Relaxed structures: amorphous SiO2/HfO2 with an oxide layer of 75% Ta and 25% Te

Each slab has the added oxide between SiO2 below and HfO2 above. Learned potentials melted, quenched and relaxed it. DFT then relaxed only its middle, for up to 12 steps.

A slab (Hf24O115Si24Ta6Te2), relaxed in r2SCAN:
171
Lattice="10.5 0 0 0 10.5 0 0 0 29" pbc="T T F"
O 1.002 2.716 5.008
O 2.278 7.878 5.03
O 2.104 0.169 5.071
O 9.487 4.816 5.126
O 1.642 5.239 5.137
O 3.65 2.209 5.274
O 10.461 9.365 5.333
Si 2.14 1.703 5.623
Si 0.465 4.179 5.551
Si 1.547 9.244 5.612
O 4.192 6.049 5.716
Si 2.596 6.413 5.735
O 9.032 7.354 5.716
O 7.857 9.764 5.679
O 6.905 5.936 5.774
O 5.622 3.816 5.872
O 6.033 1.217 6.045
Si 8.516 5.862 5.987
Si 9.152 8.893 6.145
Si 4.952 2.414 6.221
Si 5.515 5.344 6.388
Si 6.982 0.121 6.747
O 0.287 3.91 7.141
O 1.738 9.137 7.216
O 2.01 1.713 7.259
O 2.138 6.531 7.29
O 8.753 5.523 7.551
O 6.092 9.52 7.577
O 8.085 0.843 7.731
O 4.447 2.524 7.772
O 9.304 9.105 7.78
O 5.449 5.414 8.024
O 3.814 0.083 8.139
Si 2.284 7.912 8.112
Si 9.769 4.477 8.241
Si 3.244 1.565 8.301
O 3.886 8.082 8.361
Si 4.805 9.402 8.548
Si 8.815 10.289 8.794
O 8.818 3.399 8.985
O 6.276 3.373 9.492
Si 5.402 4.755 9.466
O 0.082 5.087 9.534
O 1.571 7.773 9.521
O 10.136 0.099 9.698
O 3.862 4.43 9.727
O 2.822 2.013 9.796
O 7.625 9.953 9.83
O 5.188 9.335 10.1
Si 7.715 3.191 10.15
O 5.975 5.7 10.638
Si 3.186 3.338 10.684
Si 6.382 10.111 10.849
O 8.261 1.841 10.887
Si 0.588 5.018 11.081
Si 1.71 7.803 11.117
O 5.782 1.075 11.173
O 1.911 4.118 11.229
Si 10.433 10.195 11.259
O 1.281 9.322 11.523
O 7.737 4.072 11.565
O 0.759 6.555 11.605
O 9.309 9.134 11.72
O 3.153 7.547 11.785
O 4.164 2.964 11.914
O 10.482 1.077 12.124
O 10.179 4.186 12.147
O 6.76 9.42 12.253
Ta 9.27 2.539 12.371
O 7.824 7.067 12.433
Si 4.952 1.635 12.465
Ta 6.675 5.622 12.458
Si 8.121 8.67 12.695
O 3.849 0.533 12.898
O 5.004 6.248 13.135
Si 3.739 7.26 13.29
O 5.893 2.003 13.686
O 8.547 2.221 13.963
O 4.196 8.61 14.026
O 7.156 4.808 14.09
O 2.495 6.598 14.177
O 8.552 8.987 14.178
Te 0.827 7.547 14.582
Ta 3.306 10.284 14.574
O 9.674 5.918 14.724
O 1.732 9.264 14.844
O 2.27 1.465 14.907
Hf 6.939 2.254 15.39
Te 2.634 3.173 15.603
Ta 8.191 5.55 15.648
O 7.349 7.201 15.79
O 0.844 3.567 15.931
O 4.328 0.169 16.029
O 5.507 3.41 16.046
O 6.947 0.334 16.078
Hf 8.059 9.165 16.095
O 8.366 3.609 16.248
O 0.835 7.141 16.361
O 9.816 10.218 16.36
O 3.254 2.706 17.343
Hf 10.044 3.504 17.538
O 9.125 5.628 17.493
O 9.042 8.326 17.732
O 8.997 1.696 17.806
O 3.906 5.459 17.794
O 4.012 8.685 17.822
O 6.562 8.808 17.774
Hf 5.304 10.445 17.811
O 0.928 1.759 17.922
O 6.478 5.4 17.871
O 6.131 1.853 18.049
Hf 5.184 3.748 18.007
Ta 10.39 0.159 18.076
O 0.998 8.921 18.144
O 0.929 5.277 18.16
Ta 0.054 7.042 18.235
Hf 5.1 7.047 18.29
O 3.76 0.308 19.113
Hf 2.471 1.965 19.34
O 9.007 3.654 19.326
Hf 7.708 1.848 19.357
Hf 2.572 5.244 19.403
Hf 7.891 5.319 19.361
Hf 7.875 8.738 19.412
Hf 2.652 8.944 19.364
O 9.092 10.421 19.479
O 3.825 3.554 19.581
O 9.169 6.96 19.704
O 6.542 3.637 19.801
O 1.298 7.124 19.787
O 3.773 7.082 19.754
O 6.529 7.115 19.822
O 6.562 10.487 19.765
O 1.321 0.153 19.851
O 1.313 3.561 19.905
O 2.443 1.841 21.497
O 7.69 1.837 21.485
O 2.446 5.339 21.504
O 7.693 5.344 21.488
O 2.443 8.834 21.497
O 7.692 8.836 21.492
O 5.164 1.83 21.686
O 10.419 1.84 21.687
O 5.169 5.333 21.694
O 10.42 5.336 21.691
O 5.167 8.83 21.692
O 10.418 8.838 21.685
Hf 1.035 0.087 21.977
Hf 6.281 0.082 21.974
Hf 1.037 3.588 21.986
Hf 6.28 3.582 21.969
Hf 1.038 7.087 21.982
Hf 6.286 7.083 21.98
Hf 3.699 1.829 23.082
Hf 8.946 1.837 23.071
Hf 3.702 5.33 23.087
Hf 8.947 5.336 23.074
Hf 3.699 8.829 23.083
Hf 8.95 8.837 23.074
O 2.408 0.086 23.448
O 7.655 0.093 23.443
O 7.655 3.589 23.437
O 4.85 0.079 23.507
O 10.096 0.087 23.5
O 2.407 3.581 23.461
O 4.851 3.576 23.505
O 10.095 3.585 23.507
O 2.407 7.089 23.459
O 4.851 7.079 23.51
O 7.657 7.088 23.453
O 10.097 7.089 23.5

A slab (Hf24O115Si24Ta6Te2), relaxed in r2SCAN:
171
Lattice="10.5 0 0 0 10.5 0 0 0 30" pbc="T T F"
O 3.56 4.599 5.255
O 1.228 3.155 5.458
O 6.222 5.467 5.509
O 5.62 2.829 5.581
O 1.014 5.761 5.608
O 0.452 0.403 5.853
Si 5.069 4.354 5.902
Si 2.032 4.522 5.907
O 8.871 6.285 5.923
O 6.392 0.08 5.966
O 6.923 8.059 6.03
O 0.21 8.219 6.113
Si 7.275 6.494 6.264
Si 0.953 1.858 6.419
Si 10.4 6.647 6.409
Si 6.131 1.59 6.533
Si 7.186 9.444 6.845
Si 10.399 9.663 6.785
O 2.431 1.623 7.028
O 8.786 9.761 6.956
O 7.603 1.926 7.093
O 10.278 2.245 7.473
O 4.848 4.446 7.508
O 2.263 4.556 7.519
O 5.017 1.381 7.687
O 8.531 4.134 7.848
O 7.056 6.276 7.856
Si 8.781 2.547 7.98
O 0.083 6.417 8.019
Si 3.51 1.493 8.221
O 0.661 9.747 8.231
O 6.623 9.384 8.38
Si 3.548 4.322 8.478
Si 7.683 5.137 8.787
O 3.064 0.186 9.03
O 3.448 2.837 9.125
O 8.598 2.079 9.509
Si 1.685 9.969 9.466
O 3.614 5.405 9.641
Si 10.338 6.003 9.555
O 6.559 4.433 9.687
O 8.758 5.775 9.793
Si 6.457 9.359 10.005
O 0.602 4.646 10.06
O 2.319 8.605 10.089
O 0.909 0.452 10.491
O 4.918 9.126 10.462
O 6.974 0.293 10.613
O 0.182 7.172 10.623
O 7.281 8.081 10.61
Si 7.948 1.565 10.909
Si 3.583 8.497 11.126
Si 6.512 4.31 11.305
Si 3.738 5.386 11.256
O 7.174 2.846 11.623
Si 0.935 4.306 11.636
O 3.856 6.96 11.604
O 4.961 4.434 11.743
Si 0.323 1.143 11.838
O 9.201 1.095 11.82
O 0.708 2.734 11.945
O 2.473 4.676 11.936
O 7.173 5.641 11.969
Si 7.405 7.263 12.02
Si 10.417 7.009 12.226
O 3.106 9.343 12.424
O 0.092 5.397 12.538
O 8.907 7.427 12.616
O 0.925 0.237 13.05
O 0.91 8.01 12.992
O 6.375 7.968 13.047
Si 1.758 9.354 13.339
O 7.617 10.426 13.956
Ta 6.272 9.239 14.505
O 4.806 10.412 14.453
O 2.167 9.248 14.909
O 9.5 2.268 15.385
Te 8.531 5.968 15.539
Ta 8.471 0.619 15.639
O 6.774 1.989 15.636
Te 5.047 2.565 15.611
O 9.959 7.111 15.69
O 7.207 7.309 15.725
O 4.838 8.313 15.689
O 9.842 9.904 15.675
Ta 3.686 9.83 16.125
O 7.003 9.743 16.284
O 4.081 1.194 16.544
Hf 0.529 8.521 16.769
O 0.722 4.326 16.969
Ta 10.17 2.799 17.117
O 5.199 3.735 17.056
O 8.452 5.206 17.23
O 2.083 9.795 17.306
Hf 6.166 8.066 17.415
O 8.701 1.093 17.508
O 1.56 7.011 17.48
O 0.995 1.672 17.552
O 5.133 6.396 17.662
O 4.534 9.403 17.834
O 3.067 3.854 18.526
O 10.22 9.061 18.536
Ta 4.723 4.855 18.645
Hf 1.5 5.364 18.564
O 9.428 3.511 18.801
O 7.335 7.009 18.869
O 6.736 9.415 19.009
Hf 1.426 0.227 19.07
O 3.231 1.157 19.217
O 6.609 1.498 19.16
O 6.652 4.447 19.153
O 10.169 6.207 19.242
Ta 8.395 5.35 19.35
O 3.286 6.144 19.34
Hf 5.024 0.229 19.428
Hf 8.34 0.264 19.373
O 10.181 1.004 19.63
O 1.721 9.077 20.22
O 1.269 3.951 20.302
Hf 10.325 7.938 20.443
Hf 3.014 2.804 20.477
O 4.74 3.934 20.477
Hf 6.62 2.915 20.636
Hf 3.276 7.696 20.648
Hf 6.789 8.019 20.623
O 4.79 9.172 20.616
Hf 10.157 2.759 20.651
O 8.626 9.173 20.697
O 8.439 4.095 20.89
O 8.415 6.642 21.021
O 1.496 1.504 21.084
O 4.98 1.494 21.1
O 8.284 1.525 21.055
O 5.145 6.746 21.066
O 1.438 6.773 21.118
O 3.206 2.644 22.719
O 6.709 2.648 22.716
O 10.2 2.651 22.72
O 3.222 7.894 22.712
O 6.716 7.897 22.712
O 10.208 7.899 22.719
O 3.211 0.118 22.908
O 6.715 0.122 22.907
O 10.213 0.121 22.91
O 3.215 5.366 22.912
O 6.715 5.369 22.914
O 10.214 5.372 22.922
Hf 1.462 1.234 23.201
Hf 4.963 1.236 23.197
Hf 8.463 1.24 23.199
Hf 1.467 6.482 23.202
Hf 4.966 6.485 23.198
Hf 8.463 6.488 23.204
Hf 3.212 3.898 24.304
Hf 6.711 3.898 24.304
Hf 10.21 3.899 24.309
Hf 3.217 9.147 24.297
Hf 6.715 9.15 24.296
Hf 10.214 9.151 24.302
O 1.456 2.602 24.675
O 4.961 2.605 24.671
O 8.456 2.606 24.677
O 1.466 5.044 24.734
O 4.96 5.048 24.73
O 8.461 5.049 24.734
O 1.471 7.853 24.669
O 4.97 7.855 24.67
O 8.46 7.857 24.676
O 1.464 10.294 24.727
O 4.964 10.297 24.722
O 8.466 10.3 24.724

A slab (Hf24O115Si24Ta6Te2), relaxed in r2SCAN:
171
Lattice="10.5 0 0 0 10.5 0 0 0 30" pbc="T T F"
O 8.038 7.598 5.375
O 9.515 9.741 5.398
O 1.297 8.131 5.461
O 1.598 0.231 5.625
O 1.614 5.299 5.578
O 8.597 4.931 5.761
O 2.584 2.646 5.875
O 6.602 9.758 5.854
Si 8.099 9.102 6.005
Si 0.568 9.525 5.958
O 4.185 0.449 6.336
Si 8.619 6.443 6.339
Si 1.216 6.733 6.301
O 0.085 3.268 6.373
Si 1.607 3.85 6.383
Si 2.69 1.112 6.458
O 10.165 6.702 6.741
Si 9.147 3.828 6.837
O 7.977 2.748 7.002
Si 5.559 10.349 6.994
O 2.138 6.81 7.637
O 8.351 9.051 7.617
O 0.426 9.484 7.585
O 6.371 1.012 7.741
O 7.773 6.522 7.712
O 2.039 4.202 7.901
O 2.243 1.185 8.027
O 9.152 0.88 8.202
Si 7.746 1.691 8.198
O 5.19 9.317 8.226
O 9.245 4.48 8.345
Si 9.56 9.828 8.372
Si 2.451 5.575 8.649
Si 8.066 5.465 8.892
O 4.051 5.562 8.895
O 6.657 4.666 8.972
Si 2.385 1.16 9.628
O 7.58 2.247 9.681
O 3.671 0.242 9.835
Si 5.354 5.168 9.846
Si 4.99 9.866 9.752
O 9.717 9.341 9.898
O 0.911 0.76 10.224
O 1.755 5.534 10.172
O 8.411 6.294 10.212
O 6.343 0.046 10.4
O 2.89 2.447 10.491
O 5.834 6.509 10.602
O 4.496 8.645 10.64
Si 7.362 1.219 10.914
Si 10.222 10.432 10.992
O 5.187 4.127 11.119
O 9.985 4.745 11.341
O 8.841 0.719 11.396
Si 1.058 4.966 11.546
Si 8.683 5.607 11.637
Si 5.257 7.626 11.581
O 6.681 2.141 12.023
Si 2.632 2.488 12.108
O 1.401 3.509 12.136
O 7.504 4.681 12.182
Si 6.244 3.659 12.303
O 6.49 8.417 12.308
O 0.369 9.764 12.31
O 2.273 1.014 12.658
O 8.992 6.774 12.72
O 4.23 7.11 12.676
O 1.246 5.881 12.912
O 3.74 3.046 13.118
Si 1.516 10.275 13.353
O 6.692 0.296 13.728
Si 6.704 9.184 13.708
O 2.532 9.152 13.836
O 5.986 3.633 13.936
O 8.242 8.847 14.151
Te 8.623 7.043 14.55
Hf 3.889 7.75 14.49
O 0.664 0.396 14.642
Ta 4.22 3.979 14.799
Ta 0.998 5.492 14.77
O 5.666 8.617 14.804
O 9.685 4.822 14.886
O 4.498 5.759 14.885
O 10.385 7.525 14.941
O 8.892 2.069 14.988
O 2.193 4.137 15.023
Ta 7.15 1.225 15.343
O 2.277 6.856 15.305
Ta 10.054 0.784 16.077
O 8.253 0.004 16.211
O 5.528 0.617 16.209
O 4.497 3.263 16.483
Hf 8.733 3.944 16.475
O 3.319 8.999 16.485
O 7.107 2.739 16.618
Hf 1.313 7.929 16.658
O 7.524 5.494 16.801
O 0.036 2.4 16.889
O 0.503 6.019 16.869
O 0.359 9.695 17.014
O 4.85 6.758 17.464
Te 4.826 9.691 17.455
O 3.967 0.77 18.102
Hf 5.481 2.383 18.073
Ta 6.3 6.097 18.228
O 9.386 4.16 18.394
O 1.932 7.524 18.518
O 7.244 7.702 18.454
O 9.492 0.689 18.596
O 6.632 0.879 18.617
O 9.984 7.911 18.747
O 1.46 0.75 18.812
O 6.397 4.139 18.772
O 1.531 4.193 18.779
Hf 0.351 5.914 18.925
Hf 0.286 2.504 19.021
Ta 0.178 9.688 19.149
O 4.097 2.613 19.697
O 3.983 9.335 19.694
O 4.126 5.874 19.924
Hf 3.05 0.719 20.004
Hf 7.914 0.728 20.116
Hf 3.119 7.576 20.147
Hf 2.986 4.231 20.182
Hf 8.012 4.158 20.152
O 9.337 5.913 20.23
Hf 8.247 7.778 20.153
O 9.343 2.533 20.354
O 6.877 6.048 20.453
O 1.562 9.441 20.547
O 9.394 9.6 20.503
O 1.681 2.457 20.631
O 1.615 6.022 20.609
O 6.945 9.45 20.644
O 6.869 2.475 20.686
O 2.785 0.726 22.244
O 8.036 0.725 22.248
O 2.783 4.226 22.246
O 2.786 7.726 22.243
O 8.037 7.724 22.249
O 8.035 4.225 22.25
O 0.257 0.725 22.437
O 5.508 0.726 22.441
O 0.256 4.226 22.441
O 5.505 4.223 22.44
O 0.257 7.726 22.44
O 5.51 7.724 22.44
Hf 1.371 2.477 22.727
Hf 6.623 2.476 22.733
Hf 1.371 5.977 22.727
Hf 6.622 5.974 22.731
Hf 1.373 9.476 22.725
Hf 6.624 9.475 22.73
Hf 4.036 0.724 23.83
Hf 9.288 0.724 23.831
Hf 4.035 4.223 23.831
Hf 9.286 4.225 23.834
Hf 4.036 7.724 23.827
Hf 9.287 7.725 23.833
O 2.74 2.477 24.202
O 7.992 2.477 24.208
O 2.739 5.98 24.201
O 7.99 5.977 24.207
O 2.741 9.479 24.2
O 7.991 9.478 24.206
O 5.182 2.474 24.257
O 10.434 2.474 24.254
O 5.18 5.973 24.253
O 10.433 5.976 24.255
O 5.182 9.474 24.253
O 10.434 9.475 24.253

A slab (Hf24O115Si24Ta6Te2), relaxed in r2SCAN:
171
Lattice="10.5 0 0 0 10.5 0 0 0 30" pbc="T T F"
O 6.117 7.909 5.316
O 3.55 8.438 5.254
O 0.806 8.001 5.449
O 8.722 7.001 5.487
O 2.307 5.9 5.695
O 5.354 0.035 5.913
Si 2.321 7.546 5.876
Si 4.986 8.916 5.941
O 6.654 5.325 5.956
Si 7.18 6.887 6.046
O 6.625 2.439 6.318
Si 10.06 7.42 6.353
Si 6.469 0.862 6.838
O 7.717 10.283 6.782
O 0.992 3.598 6.889
Si 6.401 3.985 6.899
Si 1.484 5.181 6.944
O 0.138 6.085 7.113
O 9.618 8.591 7.404
O 4.889 4.062 7.468
O 7.299 7.582 7.532
O 2.421 7.739 7.491
O 4.834 8.659 7.547
Si 8.091 9.01 7.769
O 7.447 4.266 8.098
Si 1.266 2.675 8.224
O 2.571 5.163 8.17
O 0.709 1.144 8.336
Si 3.432 8.661 8.341
O 2.777 10.134 8.334
O 2.889 2.609 8.415
O 6.251 1.048 8.463
Si 3.678 4.028 8.535
Si 1.485 0.023 9.24
O 7.728 9.508 9.267
O 0.611 3.508 9.453
Si 7.497 4.822 9.584
O 0.641 9.2 9.7
Si 6.811 0.253 9.79
O 8.86 5.621 9.841
O 3.704 8.123 9.805
O 6.24 5.734 10.049
O 4.182 4.232 10.071
O 7.524 3.473 10.451
O 1.971 0.647 10.644
O 5.497 10.338 10.625
O 7.752 1.012 10.882
Si 5.053 5.212 11.047
Si 0.546 3.519 11.063
Si 0.486 8.492 11.174
Si 9.385 5.897 11.349
O 9.775 7.445 11.328
Si 3.443 7.811 11.357
Si 8.214 2.447 11.46
O 9.828 2.523 11.479
O 0.217 5.001 11.613
O 4.141 6.4 11.644
O 1.853 7.732 11.591
O 1.941 3.008 11.7
Si 2.308 1.46 11.994
Si 4.862 10.393 12.114
O 0.117 9.62 12.221
O 3.873 1.173 12.306
O 4.055 8.996 12.288
O 5.736 4.547 12.351
O 8.259 5.463 12.438
O 7.652 2.893 12.934
O 6.031 0.05 13.22
Si 7.14 4.481 13.19
O 1.436 1.022 13.285
Si 0.242 10.457 13.576
O 9.249 0.634 13.665
Ta 7.53 0.37 14.354
O 1.71 3.965 14.598
O 7.049 4.895 14.721
O 0.529 9.6 14.877
Te 0.042 4.548 15.179
O 4.49 4.094 15.303
O 7.669 9.369 15.446
O 7.313 1.669 15.534
Te 3.172 2.822 15.656
O 9.796 2.929 15.702
O 5.176 6.849 16.213
Hf 5.871 4.942 16.448
O 2.498 8.415 16.561
O 4.577 1.97 16.844
Hf 0.82 9.517 16.847
O 0.399 5.087 16.927
O 5.234 9.749 16.866
O 9.55 0.281 17.046
O 1.697 0.852 17.041
O 2.644 3.822 17.133
Ta 4.264 8.191 17.099
Hf 8.63 2.183 17.202
O 7.224 3.687 17.297
O 9.697 8.166 17.312
Ta 8.157 9.397 17.351
O 7.22 0.595 17.852
Ta 5.288 0.864 18.141
O 0.388 2.635 18.478
Ta 1.394 4.363 18.52
O 5.443 5.291 18.5
O 7.173 8.312 18.53
O 3.569 0.156 18.775
Ta 1.781 1.123 18.913
O 4.129 7.922 18.914
O 8.092 5.729 18.958
O 1.115 9.765 19.011
O 0.301 5.96 19.116
O 8.489 2.552 19.172
O 5.597 2.366 19.334
O 2.711 5.641 19.265
Hf 9.25 7.2 19.274
O 2.745 2.743 19.4
Hf 7.095 4.115 19.448
O 9.007 9.462 19.35
O 5.695 10.35 19.934
Hf 4.604 6.084 20.322
O 0.64 1.118 20.621
O 0.751 4.149 20.563
Hf 4.072 9.336 20.561
Hf 7.24 9.252 20.559
Hf 9.82 2.771 20.674
O 0.372 7.831 20.731
Hf 4.235 2.799 20.778
Hf 10.31 9.787 20.802
O 5.653 4.409 20.869
Hf 1.431 6.141 20.87
O 5.619 7.923 20.898
O 8.496 0.428 21.242
O 3.399 0.755 21.212
O 8.379 4.049 21.192
O 3.035 7.526 21.194
O 8.382 7.741 21.158
O 3.231 4.499 21.294
O 4.511 2.493 22.838
O 9.76 2.49 22.837
O 4.512 5.982 22.837
O 9.761 5.987 22.836
O 4.514 9.482 22.832
O 9.767 9.484 22.836
O 1.981 2.485 23.028
O 7.232 2.487 23.031
O 1.982 5.984 23.028
O 7.233 5.985 23.033
O 1.987 9.485 23.035
O 7.237 9.484 23.025
Hf 3.098 0.737 23.317
Hf 8.35 0.737 23.313
Hf 3.101 4.236 23.319
Hf 8.35 4.236 23.319
Hf 3.101 7.734 23.315
Hf 8.353 7.734 23.319
Hf 0.512 2.486 24.422
Hf 5.763 2.485 24.424
Hf 0.515 5.985 24.422
Hf 5.764 5.983 24.425
Hf 0.514 9.484 24.424
Hf 5.766 9.483 24.417
O 1.657 0.737 24.846
O 4.467 0.738 24.788
O 6.908 0.732 24.838
O 9.714 0.739 24.79
O 1.662 4.233 24.845
O 4.468 4.242 24.798
O 6.912 4.232 24.849
O 9.719 4.242 24.795
O 1.663 7.733 24.845
O 4.471 7.736 24.787
O 6.913 7.737 24.845
O 9.721 7.737 24.794

A slab (Hf24O115Si24Ta6Te2), relaxed in r2SCAN:
171
Lattice="10.5 0 0 0 10.5 0 0 0 30" pbc="T T F"
O 10.174 3.996 5.325
O 0.719 6.55 5.393
O 10.313 9.225 5.486
O 7.575 3.194 5.627
O 9.475 1.37 5.717
O 2.319 4.42 5.704
O 6.128 1.006 5.803
Si 9.132 2.937 6.034
O 4.923 3.544 5.978
Si 0.816 5 5.958
Si 0.765 8.012 6.097
O 4.152 6.164 6.246
O 2.261 8.677 6.157
Si 6.217 2.586 6.304
Si 10.264 0.127 6.37
O 5.412 8.695 6.38
Si 3.755 4.588 6.477
O 3.888 0.28 6.557
O 1.303 0.606 6.586
Si 5.433 10.312 6.698
Si 2.505 10.096 6.959
Si 4.936 7.294 7.123
O 9.269 3.171 7.638
O 0.504 5.069 7.556
O 6.242 6.45 7.57
O 0.287 7.834 7.641
O 9.679 10.195 7.833
O 6.409 2.52 7.93
O 3.454 4.271 8.04
O 8.171 8.088 7.991
O 6.099 10.469 8.181
Si 9.75 4.507 8.423
O 4.032 7.667 8.427
Si 9.619 8.668 8.391
O 8.523 5.543 8.549
Si 7.463 6.754 8.562
O 2.544 9.824 8.551
Si 6.594 1.3 8.991
Si 2.787 8.122 9.251
Si 2.949 4.795 9.476
O 2.367 6.358 9.499
O 8.02 1.264 9.729
O 1.892 3.619 9.856
O 10.035 4.357 10.004
O 6.742 7.079 9.96
O 9.746 8.651 10.02
O 5.431 1.755 10.06
O 4.224 4.267 10.449
Si 0.625 3.493 10.841
O 3.03 8.479 10.779
O 10.432 2.027 10.936
Si 4.596 2.773 10.98
Si 8.871 1.542 11.12
Si 6.709 7.122 11.567
Si 9.29 8.978 11.585
O 3.378 1.917 11.718
O 8.972 0.058 11.783
O 8.138 2.746 11.929
O 7.929 8.144 11.985
O 7.059 5.624 12.056
O 5.163 7.547 12.075
Si 3.507 7.642 12.091
O 1.116 4.105 12.268
O 2.898 6.141 12.274
O 5.471 2.895 12.409
O 0.085 8.554 12.501
O 5.14 10.476 13.04
Ta 7.193 4.007 13.119
Si 2.017 5.103 13.189
O 2.735 8.516 13.242
Te 4.292 1.492 13.409
Si 1.205 8.982 13.626
O 1.024 0.071 13.971
O 3.091 4.276 14.125
O 0.977 5.915 14.118
O 8.63 4.625 14.196
O 5.727 4.872 14.158
O 7.227 2.605 14.507
Si 4.395 4.744 15.05
O 0.858 8.426 15.139
O 8.791 9.716 15.091
Te 5.182 7.803 15.247
O 3.993 6.319 15.462
Ta 10.358 0.049 15.596
O 9.822 1.857 15.614
Ta 8.56 3.268 15.694
Ta 10.378 6.271 15.665
O 8.797 7.16 15.753
O 3.85 8.966 15.804
O 4.657 3.838 16.34
O 10.029 4.542 16.326
O 6.149 7.48 16.811
Hf 8.003 8.853 16.811
O 1.329 10.449 16.938
O 7.42 3.279 17.115
O 0.857 6.954 17.11
Hf 2.316 8.63 17.081
O 6.545 10.196 17.079
O 9.549 10.1 17.425
Hf 5.627 3.651 18.149
O 3.507 7.519 18.404
O 3.407 9.907 18.399
O 6.664 5.475 18.516
O 8.679 8.037 18.563
Hf 5.348 10.481 18.631
O 1.563 1.863 18.661
O 4.685 1.919 18.695
O 9.591 1.805 18.771
O 1.43 5.148 18.819
O 4.276 5.057 18.811
Ta 0.42 0.271 18.864
O 9.45 5.164 18.885
O 1.05 8.777 18.869
Ta 5.334 6.784 19.08
Hf 0.299 3.52 19.198
Hf 0.193 6.841 19.18
O 5.965 8.596 19.199
O 7.013 3.265 19.827
O 6.963 0.175 19.976
Hf 3.081 1.769 20.211
Hf 7.973 5.124 20.191
Hf 2.794 8.788 20.181
Hf 8.215 1.682 20.268
Hf 2.845 5.138 20.28
Hf 7.838 8.628 20.269
O 1.648 0.078 20.408
O 1.705 6.977 20.526
O 9.496 10.347 20.451
O 1.679 3.403 20.618
O 6.814 6.8 20.553
O 4.248 6.91 20.705
O 9.377 6.997 20.745
O 4.219 10.448 20.692
O 4.159 3.432 20.771
O 9.439 3.45 20.757
O 3.055 1.694 22.35
O 8.306 1.696 22.354
O 3.047 5.18 22.353
O 8.296 5.18 22.354
O 3.054 8.684 22.352
O 8.306 8.684 22.352
O 0.329 1.686 22.544
O 5.58 1.689 22.547
O 0.323 5.183 22.549
O 0.33 8.681 22.541
O 5.576 8.685 22.548
O 5.572 5.189 22.553
Hf 4.459 3.437 22.839
Hf 9.706 3.433 22.84
Hf 4.459 6.936 22.84
Hf 9.711 6.932 22.837
Hf 4.465 10.439 22.836
Hf 9.716 10.433 22.834
Hf 1.797 1.685 23.932
Hf 7.048 1.689 23.937
Hf 1.792 5.181 23.936
Hf 7.043 5.186 23.94
Hf 1.796 8.681 23.932
Hf 7.046 8.686 23.934
O 3.083 3.435 24.31
O 8.333 3.437 24.315
O 3.084 6.934 24.307
O 8.336 6.934 24.305
O 3.087 10.437 24.301
O 8.339 10.438 24.301
O 0.642 3.433 24.366
O 5.892 3.437 24.369
O 0.645 6.934 24.365
O 5.895 6.94 24.37
O 0.648 10.431 24.359
O 5.899 10.437 24.362
